Relaxed surfaces of GeSe (Pnma)

Miller indices refer to the conventional cell with roughly a = 8.9 Å, b = 3.8 Å, c = 17.0 Å. A slab's termination, or an adsorbate's site, needn't be the most stable one. Unless it was free, the lattice is the bulk crystal's, which may come from another functional.

A (302) slab (48 Ge and 48 Se atoms), relaxed in r2SCAN+rVV10:
96
Lattice="3.7779 0 0 0 54.315 0 0 0 28.888" pbc="T T F"
Se 2.833 5.086 7.042
Ge 2.833 2.549 7.207
Se 0.944 8.152 7.666
Se 2.833 11.376 8.324
Ge 0.944 5.798 8.601
Se 2.833 22.064 8.592
Ge 0.944 54.18 8.747
Se 0.944 2.395 8.935
Ge 2.833 8.941 9.158
Ge 0.944 12.12 9.799
Se 0.944 19.11 10.109
Ge 0.944 21.708 10.106
Ge 2.833 39.483 10.068
Se 2.833 42.01 10.067
Ge 2.833 51.468 10.405
Se 2.833 54.023 10.464
Ge 2.833 6.59 10.772
Se 0.944 45.032 10.798
Ge 0.944 9.869 11.244
Ge 0.944 36.707 11.312
Se 2.833 48.209 11.387
Se 2.833 4.234 11.496
Se 2.833 16.29 11.747
Ge 0.944 42.662 11.661
Ge 2.833 18.912 11.757
Se 0.944 39.191 11.781
Ge 2.833 13.041 12.007
Se 0.944 51.492 12.126
Se 0.944 7.441 12.225
Ge 2.833 21.7 12.331
Se 2.833 24.225 12.254
Ge 2.833 45.839 12.311
Ge 2.833 33.829 12.704
Se 2.833 10.569 12.758
Ge 0.944 49.067 12.884
Se 0.944 27.226 13
Se 2.833 36.352 13.008
Se 0.944 1.661 13.188
Ge 0.944 4.16 13.247
Ge 0.944 16.066 13.433
Se 0.944 13.516 13.634
Se 2.833 30.413 13.584
Ge 2.833 43.348 13.801
Ge 0.944 24.848 13.856
Ge 0.944 18.923 13.981
Se 0.944 21.413 14.087
Se 0.944 33.695 14.424
Ge 0.944 46.567 14.38
Ge 2.833 28.042 14.507
Se 2.833 40.914 14.464
Se 2.833 53.196 14.801
Ge 2.833 1.372 14.907
Ge 2.833 49.761 15.032
Ge 0.944 31.261 15.087
Se 2.833 6.778 15.254
Se 0.944 44.197 15.304
Ge 2.833 4.228 15.455
Ge 2.833 16.134 15.641
Se 2.833 18.634 15.7
Se 0.944 38.258 15.88
Se 2.833 47.383 15.888
Ge 2.833 25.543 16.004
Se 0.944 9.725 16.13
Ge 0.944 40.781 16.184
Ge 0.944 28.771 16.577
Se 0.944 50.385 16.634
Ge 0.944 52.91 16.557
Se 2.833 12.853 16.663
Se 2.833 23.118 16.762
Ge 0.944 7.253 16.881
Ge 0.944 1.382 17.131
Se 0.944 4.004 17.141
Se 2.833 35.419 17.107
Ge 2.833 31.947 17.227
Se 0.944 16.06 17.392
Se 0.944 26.401 17.501
Ge 2.833 10.425 17.644
Ge 2.833 37.903 17.576
Ge 0.944 13.704 18.116
Se 2.833 29.578 18.09
Se 0.944 20.587 18.424
Ge 0.944 23.142 18.483
Se 2.833 1.184 18.779
Se 0.944 32.599 18.821
Ge 0.944 35.126 18.82
Ge 2.833 52.901 18.782
Ge 2.833 8.174 19.089
Ge 0.944 11.354 19.73
Se 2.833 17.899 19.953
Ge 2.833 20.429 20.141
Ge 2.833 14.497 20.287
Se 0.944 52.546 20.296
Se 0.944 8.918 20.564
Se 2.833 12.143 21.222
Ge 0.944 17.745 21.681
Se 0.944 15.208 21.846

A (302) slab (48 Ge and 48 Se atoms), relaxed in r2SCAN+rVV10:
96
Lattice="3.7779 0 0 0 54.315 0 0 0 28.888" pbc="T T F"
Se 2.833 5.114 7.028
Ge 2.833 2.58 7.172
Se 0.944 8.18 7.662
Se 2.833 11.392 8.321
Ge 0.944 5.83 8.593
Se 2.833 22.086 8.679
Ge 0.944 54.196 8.683
Se 0.944 2.403 8.9
Ge 2.833 8.967 9.159
Ge 0.944 12.21 9.765
Ge 2.833 39.448 10.039
Se 2.833 41.977 10.012
Se 0.944 19.103 10.148
Ge 0.944 21.685 10.18
Ge 2.833 51.467 10.314
Se 2.833 54.016 10.402
Se 0.944 45.005 10.728
Ge 2.833 6.616 10.77
Ge 0.944 9.936 11.203
Ge 0.944 36.683 11.313
Se 2.833 48.187 11.302
Se 2.833 4.232 11.476
Ge 0.944 42.636 11.602
Se 2.833 16.303 11.765
Ge 2.833 18.892 11.799
Se 0.944 39.173 11.755
Ge 2.833 13.02 12.001
Se 0.944 51.473 12.038
Se 0.944 7.439 12.216
Ge 2.833 45.818 12.235
Se 2.833 24.226 12.331
Ge 2.833 21.703 12.408
Ge 2.833 33.819 12.734
Se 2.833 10.572 12.751
Ge 0.944 49.051 12.795
Se 2.833 36.346 13.013
Se 0.944 27.225 13.071
Se 0.944 1.663 13.15
Ge 0.944 4.18 13.209
Ge 0.944 16.055 13.456
Se 0.944 13.527 13.629
Se 2.833 30.413 13.639
Ge 2.833 43.341 13.753
Ge 0.944 24.848 13.935
Ge 0.944 18.922 14.036
Se 0.944 21.422 14.153
Ge 0.944 46.566 14.314
Se 2.833 40.908 14.431
Se 0.944 33.702 14.457
Ge 2.833 28.043 14.574
Se 2.833 53.188 14.735
Ge 2.833 1.372 14.852
Ge 2.833 49.762 14.952
Ge 0.944 31.269 15.135
Se 0.944 44.196 15.249
Se 2.833 6.768 15.259
Ge 2.833 4.24 15.432
Ge 2.833 16.114 15.679
Se 2.833 18.632 15.738
Se 2.833 47.384 15.817
Se 0.944 38.263 15.875
Se 0.944 9.722 16.137
Ge 2.833 25.558 16.093
Ge 0.944 40.79 16.154
Ge 0.944 52.906 16.48
Se 0.944 50.383 16.557
Se 2.833 12.855 16.672
Ge 0.944 28.791 16.653
Ge 0.944 7.275 16.887
Se 2.833 23.136 16.85
Ge 0.944 1.403 17.088
Se 0.944 3.991 17.123
Se 2.833 35.436 17.133
Ge 2.833 31.974 17.286
Se 0.944 16.063 17.412
Se 0.944 26.422 17.586
Ge 2.833 37.926 17.575
Ge 2.833 10.359 17.685
Ge 0.944 13.679 18.118
Se 2.833 29.605 18.16
Se 0.944 20.593 18.486
Ge 0.944 23.143 18.574
Se 2.833 1.191 18.74
Ge 2.833 52.925 18.708
Ge 0.944 35.161 18.849
Se 0.944 32.633 18.876
Ge 2.833 8.084 19.123
Ge 0.944 11.328 19.729
Se 2.833 17.891 19.988
Ge 2.833 20.414 20.205
Se 0.944 52.524 20.209
Ge 2.833 14.465 20.295
Se 0.944 8.902 20.567
Se 2.833 12.115 21.226
Ge 0.944 17.714 21.716
Se 0.944 15.18 21.86
